Relaxed structures from a DFT study of SnCl4 adsorbed on bare Ir(111)

They can include metastable forms and reference structures, such as a clean host or a free molecule. Learned potentials proposed many of the starting structures, and made any amorphous part.

A slab (Cl4Ir64Sn), relaxed in r2SCAN+rVV10 with the first 32 atoms held:
69
Lattice="10.8437 0 0 -5.4218 9.3909 0 0 0 28" pbc="T T F"
Ir 0 1.565 5
Ir 2.711 1.565 5
Ir 5.422 1.565 5
Ir 8.133 1.565 5
Ir -1.355 3.913 5
Ir 1.355 3.913 5
Ir 4.066 3.913 5
Ir 6.777 3.913 5
Ir -2.711 6.261 5
Ir 0 6.261 5
Ir 2.711 6.261 5
Ir 5.422 6.261 5
Ir -4.066 8.608 5
Ir -1.355 8.608 5
Ir 1.355 8.608 5
Ir 4.066 8.608 5
Ir 1.355 0.783 7.213
Ir 4.066 0.783 7.213
Ir 6.777 0.783 7.213
Ir 9.488 0.783 7.213
Ir 0 3.13 7.213
Ir 2.711 3.13 7.213
Ir 5.422 3.13 7.213
Ir 8.133 3.13 7.213
Ir -1.355 5.478 7.213
Ir 1.355 5.478 7.213
Ir 4.066 5.478 7.213
Ir 6.777 5.478 7.213
Ir -2.711 7.826 7.213
Ir 0 7.826 7.213
Ir 2.711 7.826 7.213
Ir 5.422 7.826 7.213
Ir 8.147 -0.001 9.446
Ir 1.359 2.345 9.38
Ir 4.08 2.341 9.38
Ir 6.792 2.337 9.399
Ir 9.48 2.352 9.44
Ir -2.702 4.689 9.381
Ir 0.007 4.696 9.384
Ir 2.715 4.705 9.394
Ir 5.424 4.694 9.38
Ir -4.046 7.03 9.41
Ir -1.344 7.041 9.383
Ir 1.357 7.032 9.438
Ir 4.053 7.049 9.434
Ir -2.702 9.386 9.379
Ir 0.015 9.386 9.38
Ir 5.412 9.382 9.398
Ir 5.393 1.563 11.547
Ir 1.379 3.873 11.542
Ir 4.08 3.889 11.546
Ir 6.741 3.924 11.544
Ir 5.442 6.238 11.549
Ir -4.034 8.62 11.547
Ir 0.041 1.568 11.55
Ir 2.71 1.564 11.56
Ir 8.118 1.598 11.634
Ir -1.334 3.888 11.567
Ir 2.716 6.223 11.623
Ir -2.751 6.282 11.584
Ir 0.007 6.275 11.567
Ir -1.359 8.641 11.55
Ir 1.332 8.62 11.614
Ir 4.109 8.611 11.625
Cl -1.348 5.469 13.489
Cl 7.864 1.924 13.985
Cl 2.533 5.881 13.982
Cl 4.457 8.622 14.011
Sn 1.85 8.581 14.208

A slab (Cl4Ir64Sn), relaxed in rev-vdW-DF2 with the first 32 atoms held:
69
Lattice="10.9141 0 0 -5.4571 9.4519 0 0 0 28.182" pbc="T T F"
Ir 0 1.575 5.033
Ir 2.729 1.575 5.033
Ir 5.457 1.575 5.033
Ir 8.186 1.575 5.033
Ir -1.364 3.938 5.033
Ir 1.364 3.938 5.033
Ir 4.092 3.938 5.033
Ir 6.821 3.938 5.033
Ir -2.729 6.302 5.033
Ir 0 6.302 5.033
Ir 2.729 6.302 5.033
Ir 5.457 6.302 5.033
Ir -4.092 8.664 5.033
Ir -1.364 8.664 5.033
Ir 1.364 8.664 5.033
Ir 4.092 8.664 5.033
Ir 1.364 0.788 7.26
Ir 4.092 0.788 7.26
Ir 6.821 0.788 7.26
Ir 9.55 0.788 7.26
Ir 0 3.15 7.26
Ir 2.729 3.15 7.26
Ir 5.457 3.15 7.26
Ir 8.186 3.15 7.26
Ir -1.364 5.514 7.26
Ir 1.364 5.514 7.26
Ir 4.092 5.514 7.26
Ir 6.821 5.514 7.26
Ir -2.729 7.877 7.26
Ir 0 7.877 7.26
Ir 2.729 7.877 7.26
Ir 5.457 7.877 7.26
Ir 0.004 0.005 9.443
Ir 4.096 2.355 9.444
Ir 6.825 2.354 9.44
Ir 5.461 4.723 9.442
Ir -4.081 7.086 9.44
Ir 4.087 7.085 9.439
Ir -1.359 2.381 9.468
Ir 1.366 2.38 9.471
Ir -2.71 4.723 9.46
Ir 0.005 4.714 9.496
Ir 2.719 4.723 9.459
Ir -1.357 7.092 9.465
Ir 1.364 7.092 9.463
Ir -2.714 9.446 9.465
Ir 0.002 9.428 9.511
Ir 2.719 9.443 9.463
Ir 0.001 1.551 11.628
Ir 2.734 1.579 11.623
Ir 5.46 1.608 11.63
Ir 8.181 1.579 11.617
Ir 4.122 3.938 11.623
Ir 6.797 3.937 11.625
Ir -2.763 6.308 11.617
Ir 2.764 6.301 11.618
Ir 5.457 6.303 11.628
Ir -4.123 8.665 11.626
Ir 4.122 8.665 11.626
Ir -1.392 3.929 11.707
Ir 1.397 3.931 11.706
Ir 0.001 6.307 11.651
Ir -1.39 8.667 11.705
Ir 1.399 8.667 11.706
Cl -1.76 4.025 14.065
Cl 1.74 4.019 14.07
Cl -1.75 8.61 14.061
Cl 1.715 8.625 14.07
Sn -0.003 6.303 14.315

A slab (Cl4Ir64Sn), relaxed in vdW-DF2 with the first 32 atoms held:
69
Lattice="11.2731 0 0 -5.6365 9.7628 0 0 0 29.1088" pbc="T T F"
Ir 0 1.627 5.198
Ir 2.818 1.627 5.198
Ir 5.637 1.627 5.198
Ir 8.455 1.627 5.198
Ir -1.409 4.068 5.198
Ir 1.409 4.068 5.198
Ir 4.227 4.068 5.198
Ir 7.045 4.068 5.198
Ir -2.818 6.509 5.198
Ir 0 6.509 5.198
Ir 2.818 6.509 5.198
Ir 5.637 6.509 5.198
Ir -4.227 8.949 5.198
Ir -1.409 8.949 5.198
Ir 1.409 8.949 5.198
Ir 4.227 8.949 5.198
Ir 1.409 0.814 7.499
Ir 4.227 0.814 7.499
Ir 7.045 0.814 7.499
Ir 9.864 0.814 7.499
Ir 0 3.254 7.499
Ir 2.818 3.254 7.499
Ir 5.637 3.254 7.499
Ir 8.455 3.254 7.499
Ir -1.409 5.695 7.499
Ir 1.409 5.695 7.499
Ir 4.227 5.695 7.499
Ir 7.045 5.695 7.499
Ir -2.818 8.136 7.499
Ir 0 8.136 7.499
Ir 2.818 8.136 7.499
Ir 5.637 8.136 7.499
Ir 0 0.01 9.743
Ir 4.226 2.431 9.745
Ir 7.045 2.431 9.741
Ir 5.636 4.879 9.742
Ir -4.216 7.321 9.739
Ir 4.214 7.32 9.739
Ir -1.407 2.467 9.779
Ir 1.406 2.467 9.783
Ir -2.799 4.882 9.765
Ir 0 4.873 9.819
Ir 2.798 4.881 9.764
Ir -1.4 7.326 9.778
Ir 1.399 7.326 9.775
Ir -0.003 9.73 9.834
Ir -2.803 9.758 9.772
Ir 2.799 9.754 9.77
Ir -0.004 1.597 12.004
Ir 2.82 1.631 11.996
Ir 8.445 1.631 11.99
Ir 5.636 1.667 12.007
Ir 4.261 4.07 11.995
Ir 7.009 4.068 11.998
Ir -2.868 6.516 11.987
Ir 2.86 6.508 11.987
Ir 5.632 6.512 12.003
Ir -4.27 8.952 11.998
Ir 4.261 8.951 11.998
Ir -1.453 4.057 12.106
Ir 1.449 4.06 12.104
Ir -0.003 6.514 12.058
Ir -1.448 8.954 12.105
Ir 1.45 8.953 12.106
Cl -1.809 8.882 14.545
Cl -1.811 4.152 14.551
Cl 1.783 4.153 14.554
Cl 1.769 8.89 14.552
Sn -0.013 6.503 14.826

A slab (Cl4Ir64Sn), relaxed in rev-vdW-DF2 with the first 32 atoms held:
69
Lattice="10.9141 0 0 -5.4571 9.4519 0 0 0 28.182" pbc="T T F"
Ir 0 1.575 5.033
Ir 2.729 1.575 5.033
Ir 5.457 1.575 5.033
Ir 8.186 1.575 5.033
Ir -1.364 3.938 5.033
Ir 1.364 3.938 5.033
Ir 4.092 3.938 5.033
Ir 6.821 3.938 5.033
Ir -2.729 6.302 5.033
Ir 0 6.302 5.033
Ir 2.729 6.302 5.033
Ir 5.457 6.302 5.033
Ir -4.092 8.664 5.033
Ir -1.364 8.664 5.033
Ir 1.364 8.664 5.033
Ir 4.092 8.664 5.033
Ir 1.364 0.788 7.26
Ir 4.092 0.788 7.26
Ir 6.821 0.788 7.26
Ir 9.55 0.788 7.26
Ir 0 3.15 7.26
Ir 2.729 3.15 7.26
Ir 5.457 3.15 7.26
Ir 8.186 3.15 7.26
Ir -1.364 5.514 7.26
Ir 1.364 5.514 7.26
Ir 4.092 5.514 7.26
Ir 6.821 5.514 7.26
Ir -2.729 7.877 7.26
Ir 0 7.877 7.26
Ir 2.729 7.877 7.26
Ir 5.457 7.877 7.26
Ir 1.368 2.36 9.439
Ir 4.104 2.357 9.44
Ir -2.721 4.721 9.443
Ir 0.005 4.727 9.447
Ir 5.458 4.725 9.439
Ir -1.354 7.086 9.445
Ir -2.721 9.448 9.439
Ir 0.014 9.447 9.441
Ir 8.2 0.001 9.506
Ir 6.835 2.352 9.46
Ir 9.54 2.368 9.499
Ir 2.732 4.737 9.455
Ir -4.074 7.077 9.468
Ir 1.364 7.078 9.496
Ir 4.077 7.095 9.495
Ir 5.447 9.442 9.459
Ir 0.041 1.578 11.625
Ir 2.728 1.574 11.635
Ir 5.427 1.574 11.623
Ir -1.344 3.912 11.64
Ir 1.387 3.898 11.616
Ir 4.107 3.915 11.621
Ir 6.785 3.949 11.619
Ir 0.009 6.318 11.64
Ir 5.476 6.278 11.624
Ir -4.062 8.676 11.622
Ir -1.369 8.697 11.626
Ir 8.17 1.607 11.707
Ir -2.771 6.324 11.655
Ir 2.734 6.264 11.697
Ir 1.341 8.677 11.686
Ir 4.135 8.666 11.698
Cl -1.356 5.505 13.573
Cl 7.914 1.93 14.073
Cl 2.537 5.928 14.069
Cl 4.484 8.676 14.095
Sn 1.846 8.641 14.307

A slab (Cl4Ir64Sn), relaxed in vdW-DF2 with the first 32 atoms held:
69
Lattice="11.2731 0 0 -5.6365 9.7628 0 0 0 29.1088" pbc="T T F"
Ir 0 1.627 5.198
Ir 2.818 1.627 5.198
Ir 5.637 1.627 5.198
Ir 8.455 1.627 5.198
Ir -1.409 4.068 5.198
Ir 1.409 4.068 5.198
Ir 4.227 4.068 5.198
Ir 7.045 4.068 5.198
Ir -2.818 6.509 5.198
Ir 0 6.509 5.198
Ir 2.818 6.509 5.198
Ir 5.637 6.509 5.198
Ir -4.227 8.949 5.198
Ir -1.409 8.949 5.198
Ir 1.409 8.949 5.198
Ir 4.227 8.949 5.198
Ir 1.409 0.814 7.499
Ir 4.227 0.814 7.499
Ir 7.045 0.814 7.499
Ir 9.864 0.814 7.499
Ir 0 3.254 7.499
Ir 2.818 3.254 7.499
Ir 5.637 3.254 7.499
Ir 8.455 3.254 7.499
Ir -1.409 5.695 7.499
Ir 1.409 5.695 7.499
Ir 4.227 5.695 7.499
Ir 7.045 5.695 7.499
Ir -2.818 8.136 7.499
Ir 0 8.136 7.499
Ir 2.818 8.136 7.499
Ir 5.637 8.136 7.499
Ir 1.408 2.439 9.74
Ir 4.238 2.435 9.743
Ir -2.813 4.877 9.747
Ir 5.632 4.883 9.74
Ir -1.398 7.322 9.749
Ir -2.813 9.76 9.741
Ir 0.015 9.759 9.744
Ir 8.463 0.004 9.827
Ir 7.058 2.428 9.767
Ir 9.845 2.451 9.823
Ir 0.002 4.884 9.753
Ir 2.819 4.898 9.762
Ir -4.208 7.31 9.777
Ir 1.401 7.314 9.82
Ir 4.196 7.335 9.813
Ir 5.615 9.753 9.766
Ir 0.05 1.631 12.002
Ir 2.815 1.624 12.015
Ir 5.598 1.624 11.999
Ir -1.382 4.038 12.02
Ir 1.436 4.014 11.988
Ir 4.241 4.039 11.997
Ir 6.999 4.087 11.991
Ir -2.88 6.543 12.026
Ir 0.001 6.534 12.016
Ir 5.652 6.479 12
Ir -4.189 8.969 11.998
Ir -1.413 8.986 12.004
Ir 8.426 1.674 12.102
Ir 2.821 6.461 12.09
Ir 1.381 8.965 12.106
Ir 4.28 8.951 12.085
Cl -1.348 5.659 14.088
Cl 2.597 6.139 14.549
Cl 8.155 1.992 14.558
Cl 4.587 8.967 14.58
Sn 1.872 8.934 14.831
